Relaxed structures: amorphous Zn55Si30Ga15 oxide

A learned potential made each cell by melting and quenching, and DFT then relaxed it at 0 K.

A cell of the glass, with its volume free (Ga6O56Si12Zn23), relaxed in r2SCAN+rVV10:
97
Lattice="10.8619 0 0 0 10.8619 0 0 0 10.8619" pbc="T T T"
Zn 1.753 3.103 0.107
O 1.535 9.142 0.139
Zn 9.287 2.941 0.193
O 9.502 9.971 0.267
O 8.059 1.432 0.445
O 5.385 4.698 0.427
O 1.753 6.599 0.384
Si 0.641 7.861 0.513
O 3.67 10.792 0.629
O 8.835 4.698 0.816
O 0.114 2.378 1.013
Si 8.661 0.116 1.151
Zn 3.334 7.888 1.21
O 6.673 7.804 1.413
O 2.792 3.699 1.526
Zn 9.88 5.932 1.622
Zn 2.112 5.43 1.949
O 10.803 7.629 1.99
O 7.415 10.313 1.981
Zn 4.518 4.302 2.117
Si 2.964 10.674 2.067
O 1.492 0.465 2.247
Si 0.251 1.469 2.302
O 3.816 6.342 2.391
O 9.709 0.565 2.461
Si 7.162 8.821 2.553
O 2.807 9.138 2.605
O 0.365 5.16 2.865
O 3.967 0.556 3.097
Zn 5.251 6.867 3.424
O 8.496 8.363 3.354
O 0.409 2.435 3.62
O 5.917 8.812 3.667
O 4.773 3.723 3.99
Si 0.662 4.032 3.98
O 6.692 5.83 4.02
Zn 0.105 7.459 4.028
Zn 9.416 10.054 3.96
O 2.213 4.293 4.41
Zn 2.09 9.154 4.466
Zn 8.132 6.767 4.591
Si 3.957 0.673 4.711
Si 3.488 3.461 4.961
Zn 6.47 4.163 4.982
O 0.14 9.516 4.956
O 2.996 1.92 5.074
O 1.851 7.313 5.08
Ga 6.214 9.961 5.104
O 7.918 10.611 5.053
O 5.471 0.795 5.232
O 10.58 4.16 5.265
O 9.746 6.939 5.381
O 3.363 10.195 5.425
O 7.748 3.035 5.878
Zn 10.84 2.401 5.97
Ga 7.999 1.265 6.159
O 9.858 0.876 6.281
O 3.886 3.816 6.483
Zn 10.399 5.639 6.549
O 3.839 6.393 6.547
Si 2.329 7.039 6.619
O 5.915 9.135 6.74
Ga 10.346 9.98 6.686
O 6.164 5.071 6.846
Si 4.594 5.1 7.176
Zn 4.085 9.587 7.203
O 1.239 6.146 7.445
O 2.549 8.386 7.491
O 0.867 2.797 7.611
Zn 7.67 3.992 7.623
O 8.968 9.095 7.621
O 7.305 0.726 7.782
O 9.592 4.562 7.95
Ga 7.243 9.734 7.903
O 0.432 10.18 8.311
Si 10.666 3.525 8.626
Zn 0.739 1.13 8.825
O 4.242 4.951 8.787
O 3.595 10.401 8.878
Zn 2.01 9.249 9.148
O 9.919 2.25 9.305
O 7.098 3.449 9.37
Zn 0.918 6.126 9.36
Zn 9.732 9.216 9.428
Zn 7.084 1.394 9.595
O 6.639 6.6 9.669
O 6.899 9.698 9.699
Zn 5.154 3.401 9.792
O 0.665 4.291 9.791
O 5.034 1.546 9.896
O 2.318 1.57 9.908
Si 3.681 0.671 10.025
Ga 4.878 6.074 10.13
O 10.496 7.477 10.124
O 4.405 7.811 10.486
Ga 6.298 8.235 10.516
Zn 7.397 5.059 10.559

A cell of the glass, with its volume free (Ga6O58Si13Zn23), relaxed in r2SCAN+rVV10:
100
Lattice="10.751 0 0 0 10.751 0 0 0 10.751" pbc="T T T"
O 4.445 0.189 0.087
Zn 7.837 5.315 0.064
Zn 3.035 9.243 0.111
Zn 10.26 3.378 0.202
O 9.158 9.26 0.406
Zn 4.822 3.412 0.503
Zn 0.425 7.037 0.526
Zn 10.381 10.726 0.494
O 2.854 3.462 0.753
Si 5.8 0.634 0.898
O 1.517 10.229 0.921
O 2.449 6.146 0.967
O 6.694 7.65 0.966
Ga 7.783 9.081 1.599
O 5.683 2.075 1.663
Si 2.996 4.816 1.678
O 6.423 10.273 1.849
O 4.623 4.879 1.886
O 7.445 4.951 1.971
O 9.961 0.967 2.06
O 10.058 3.736 2.113
Zn 5.975 6.193 2.265
O 10.672 6.718 2.339
O 3.228 9.119 2.401
Si 1.996 10.197 2.461
Zn 6.665 3.341 2.809
Zn 9.184 5.465 2.793
Si 9.885 2.311 2.852
O 2.171 4.63 3.069
O 2.44 0.849 3.156
O 8.431 8.667 3.277
Zn 2.113 2.787 3.509
Zn 10.27 8.24 3.538
O 0.788 9.739 3.526
O 8.368 2.267 3.602
O 5.718 7.485 3.646
Zn 1.412 6.3 3.657
Ga 4.217 8.516 3.843
O 0.268 2.259 4.074
O 8.232 5.994 4.421
Ga 7.398 7.643 4.43
O 3.016 7.234 4.54
O 6.047 3.755 4.614
Ga 0.516 0.478 4.653
O 3.644 2.62 4.724
Zn 3.612 0.739 4.812
O 0.143 6.991 4.998
O 4.445 9.869 5.047
Si 8.364 1.57 5.09
O 9.51 0.391 5.293
Si 4.654 3.651 5.473
O 7.073 0.803 5.613
Zn 7.426 4.809 5.653
O 3.926 5.077 5.669
O 1.813 0.474 5.976
O 8.666 2.923 5.992
Si 3.434 6.568 6.001
O 7.29 8.43 6.058
Si 0.637 7.309 6.507
O 0.94 8.902 6.5
Zn 8.398 9.906 6.457
O 2.013 6.48 6.819
O 4.521 7.464 6.792
Zn 4.655 9.41 6.917
Zn 6.08 1.599 7.017
O 4.954 3.08 6.968
O 6.573 5.388 7.199
Si 1.649 10.143 7.223
Zn 6.525 7.229 7.349
Si 9.121 2.998 7.566
O 10.589 2.354 7.711
O 10.328 7.027 7.687
O 5.466 0.102 8.022
O 9.064 4.514 7.975
O 3.043 9.895 7.979
O 7.884 2.133 8.289
O 8.745 9.874 8.298
Zn 5.304 4.648 8.4
O 0.637 10.706 8.35
Si 0.694 1.496 8.814
Ga 10.2 5.623 8.841
O 2.271 1.956 8.872
Zn 3.834 0.703 9.026
O 3.509 5.153 9.035
Zn 7.016 10.212 8.972
O 6.691 8.221 9.102
Zn 9.074 8.342 9.378
O 5.772 3.055 9.627
Zn 2.308 3.768 9.573
Si 7.26 2.428 9.798
O 0.574 4.615 9.873
Ga 2.942 6.621 9.933
O 6.103 5.804 10.04
O 1.605 7.881 9.987
O 10.69 1.632 10.224
O 9.324 6.54 10.223
Si 5.935 7.394 10.289
O 4.357 7.833 10.319
O 6.999 0.918 10.445
O 8.286 3.379 10.57

A cell of the glass, with its volume free (Ga6O55Si12Zn22), relaxed in r2SCAN+rVV10:
95
Lattice="10.6255 0 0 0 10.6255 0 0 0 10.6255" pbc="T T T"
O 6.697 2.115 0.072
Si 1.022 6.11 0.052
O 2.742 6.327 0.109
O 8.175 9.48 0.186
Zn 2.21 0.85 0.494
O 5.195 10.496 0.497
Si 0.711 3.178 0.638
O 0.571 4.8 0.84
O 0.455 7.401 0.81
O 0.42 10.514 1.118
O 3.711 8.421 1.527
Si 3.444 6.821 1.629
Zn 7.409 1.756 1.838
O 8.296 3.484 1.763
Si 7.907 9.253 1.78
O 4.813 6.025 1.874
O 6.916 8.024 1.906
O 3.184 1.078 2.088
O 0.603 2.628 2.132
O 7.383 0.003 2.465
O 9.37 8.939 2.457
Zn 4.35 10.334 2.46
Si 0.006 10.003 2.606
O 2.356 6.378 2.724
Ga 6.1 6.81 2.926
Zn 0.552 7.264 2.868
Zn 2.079 1.964 3.327
O 1.147 9.074 3.307
Ga 7.632 3.842 3.423
Zn 10.565 3.886 3.489
O 10.194 0.575 3.607
O 6.384 2.474 3.666
O 7.055 5.52 3.783
Zn 2.929 4.999 3.908
O 10.443 5.936 4.021
O 5.211 10.033 4.11
O 1.723 3.646 4.319
Zn 6.744 0.629 4.358
O 9.02 3.702 4.55
O 5.874 7.524 4.651
O 2.386 0.854 4.904
O 4.43 4.982 5.005
Zn 1.892 9.508 5.081
Si 9.886 0.619 5.229
Zn 5.361 3.306 5.249
Si 5.025 8.829 5.181
O 3.481 8.296 5.322
O 8.266 0.722 5.523
Ga 6.92 5.876 5.645
Si 10.093 6.094 5.598
O 10.485 1.925 5.896
O 10.591 9.91 5.868
O 4.839 1.584 5.963
O 8.603 6.625 6.018
Si 3.215 1.35 6.205
Zn 8.544 2.782 6.181
Zn 1.089 3.333 6.174
Zn 4.014 6.448 6.15
O 0.421 7.323 6.202
O 6.897 4.036 6.341
O 10.535 4.866 6.608
O 5.721 9.279 6.588
O 2.732 2.716 6.985
Zn 9.652 8.706 7.004
O 5.829 6.362 7.131
O 3.185 10.619 7.131
Zn 5.201 0.291 7.463
O 2.93 6.608 7.746
Ga 1.206 7.117 7.851
O 9.133 2.83 8.048
Zn 6.361 7.999 7.961
Zn 6.296 4.6 8.152
O 8.162 8.726 8.238
Zn 1.66 10.354 8.216
Zn 9.476 4.803 8.262
O 0.549 8.726 8.522
O 0.901 1.418 8.58
Si 10.033 1.815 8.924
Zn 3.274 2.97 8.914
O 6.627 0.047 8.998
O 4.603 1.508 9.048
O 9.243 0.397 9.053
O 4.565 4.499 9.059
O 0.548 5.911 9.135
O 7.859 5.048 9.218
Ga 4.037 6.213 9.171
Si 8.086 9.96 9.29
O 4.966 7.807 9.454
O 2.531 9.872 10.007
Si 5.734 1.009 10.067
O 10.051 2.689 10.35
O 2.11 2.793 10.537
Zn 0.662 9.082 10.471
Ga 4.135 9.108 10.455
Zn 7.95 3.818 10.591

A cell of the glass, with its volume free (Ga6O55Si12Zn22), relaxed in r2SCAN+rVV10:
95
Lattice="10.4287 0 0 0 10.4287 0 0 0 10.4287" pbc="T T T"
O 2.545 0.154 0.517
O 1.681 2.682 0.514
O 9.502 2.922 0.721
O 8.501 9.122 0.746
Zn 0.955 9.174 0.727
O 5.474 0.93 0.776
Ga 8.798 1.205 0.831
O 6.825 3.78 0.87
Zn 4.371 9.752 0.939
O 4.114 3.933 1.246
O 0.143 0.547 1.269
Si 1.624 1.237 1.344
O 3.934 7.933 1.316
Zn 0.056 5.722 1.648
Zn 5.633 7.058 1.729
Si 5.615 3.945 1.918
O 2.049 6.08 2.068
O 7.621 0.94 2.274
Si 5.955 1.111 2.335
Zn 2.494 3.686 2.322
Si 2.771 7.5 2.371
Ga 8.519 8.381 2.453
O 1.597 8.636 2.465
O 9.168 6.655 2.632
O 5.797 5.354 2.702
O 2.208 1.668 2.781
O 5.652 2.624 2.906
O 6.788 8.004 3.008
O 0.455 4.243 3.061
O 5.084 10.365 3.099
Zn 7.58 5.889 3.513
O 9.377 9.457 3.656
Zn 8.729 0.805 3.94
O 8.253 3.977 3.892
O 3.426 7.459 3.866
O 3.136 4.326 4.028
Zn 1.723 5.662 4.014
Si 9.817 3.681 4.181
Zn 0.557 8.676 4.278
O 10.092 2.076 4.418
Zn 3.751 9.52 4.351
Zn 1.517 1.46 4.582
Zn 6.545 9.226 4.577
O 7.012 0.746 4.928
Zn 4.789 6.728 5.095
O 0.718 6.852 5.105
O 1.974 10.027 5.067
Zn 6.739 3.869 5.201
O 6.499 5.828 5.217
Si 3.478 3.937 5.545
O 10.246 4.443 5.572
O 4.966 8.706 5.626
O 4.915 3.254 5.783
O 2.267 2.864 6.001
O 7.727 8.595 6.057
Si 10.404 5.918 6.232
O 3.482 5.431 6.265
Si 7.226 1.188 6.463
O 7.564 2.774 6.648
O 10.337 8.965 6.649
Zn 7.265 6.784 6.698
Ga 1.627 9.476 6.868
O 8.605 0.457 6.985
O 9.099 6.407 7.001
Si 8.807 9.254 7.052
O 2.815 8.213 7.432
O 5.959 0.951 7.478
O 0.985 5.699 7.53
Zn 4.805 8.816 7.534
Ga 2.643 6.422 7.62
Ga 1.823 2.343 7.727
Zn 5.308 2.834 7.654
O 5.615 6.975 7.772
O 1.893 0.515 7.9
Zn 8.607 2.586 8.409
O 3.474 2.533 8.622
O 8.349 8.778 8.556
O 0.333 2.84 8.694
O 5.619 4.412 8.756
O 8.506 4.396 8.876
Zn 9.905 5.765 8.872
Si 5.185 5.981 8.959
Zn 3.408 0.551 9.136
O 3.547 5.887 9.151
O 4.802 9.669 9.264
Zn 6.396 0.349 9.434
O 8.089 1.138 9.591
O 0.198 8.201 9.785
Zn 3.722 3.949 9.864
Si 9.007 8.193 9.928
Ga 7.416 5.043 10.144
O 8.616 6.629 10.185
Si 0.312 3.382 10.264
O 5.973 6.348 10.338
O 0.58 4.967 10.364

A cell of the glass, with its volume free (Ga6O55Si12Zn22), relaxed in r2SCAN+rVV10:
95
Lattice="10.562 0 0 0 10.562 0 0 0 10.562" pbc="T T T"
Ga 7.173 1.643 0.155
O 8.626 5.533 0.453
Zn 5.226 4.119 0.714
Si 0.738 9.175 0.73
O 8.866 2.329 0.785
O 7.615 0.013 0.963
O 0.414 7.561 0.952
Si 7.223 6.115 1.067
O 5.964 2.432 1.241
O 1.989 4.124 1.22
O 2.271 9.39 1.191
O 7.315 7.711 1.356
Zn 9.175 4.01 1.563
Ga 9.153 0.739 1.729
O 4.734 9.185 1.666
O 10.352 9.99 1.744
Si 3.34 9.632 2.35
O 4.332 4.491 2.372
O 6.975 5.197 2.392
O 3.375 0.752 2.608
Si 2.734 4.438 2.636
Zn 5.358 1.414 2.72
Zn 0.599 6.594 2.737
Zn 6.41 8.773 2.732
O 9.933 5.034 2.962
O 2.309 5.857 3.272
O 9.068 1.305 3.534
O 2.419 3.108 3.537
Ga 5.722 4.535 3.676
O 2.952 8.871 3.702
Si 2.513 1.538 3.8
O 6.111 10.478 3.81
O 1.085 0.809 3.877
O 5.905 2.723 4.121
O 5.66 7.846 4.244
Ga 8.757 5.374 4.311
Zn 3.801 7.08 4.378
O 8.464 7.26 4.387
Si 10.19 0.625 4.538
Zn 7.278 1.277 4.489
O 9.703 9.651 4.649
O 0.513 7.389 4.699
O 7.113 4.913 5.002
O 4.622 5.409 4.98
O 3.395 1.209 5.09
Si 9.65 8.097 5.079
Zn 5.019 9.501 5.239
Zn 1.937 8.696 5.447
Zn 6.466 6.735 5.529
O 9.54 4.977 5.945
O 10.184 1.331 5.979
Zn 6.404 3.38 6.073
Zn 0.761 5.649 6.203
O 3.772 8.322 6.162
O 7.674 1.899 6.268
Zn 3.541 4.569 6.286
O 1.758 4.026 6.351
Si 3.818 1.457 6.629
O 9.426 8.089 6.704
O 4.616 2.889 6.808
O 4.964 0.291 6.851
O 1.34 9.611 6.977
Si 9.002 1.532 7.131
O 1.764 6.751 7.379
O 7.107 7.036 7.387
Ga 8.683 4.439 7.518
O 2.551 1.49 7.589
Zn 1.092 2.86 7.661
O 9.587 2.87 7.916
O 6.859 4.267 7.907
Si 8.618 7.332 7.898
Zn 2.898 8.891 7.887
O 4.128 5.518 7.998
O 8.874 0.268 8.074
Zn 10.373 9.66 8.07
O 9.371 5.941 8.379
Si 2.743 6.228 8.545
Zn 5.922 6.01 8.579
Ga 5.436 10.52 8.638
Zn 5.286 3.166 8.653
O 6.301 1.539 9.11
O 8.941 8.207 9.234
O 6.042 8.943 9.315
O 3.712 10.219 9.308
Zn 2.104 0.702 9.388
O 1.872 5.129 9.425
O 3.152 7.525 9.421
O 1.408 2.529 9.708
O 0.738 9.819 9.808
O 3.901 3.47 9.994
Si 2.313 3.766 10.219
Zn 9.976 6.623 10.183
Zn 4.381 8.62 10.398
Zn 7.608 8.994 10.41
O 6.021 5.772 10.54
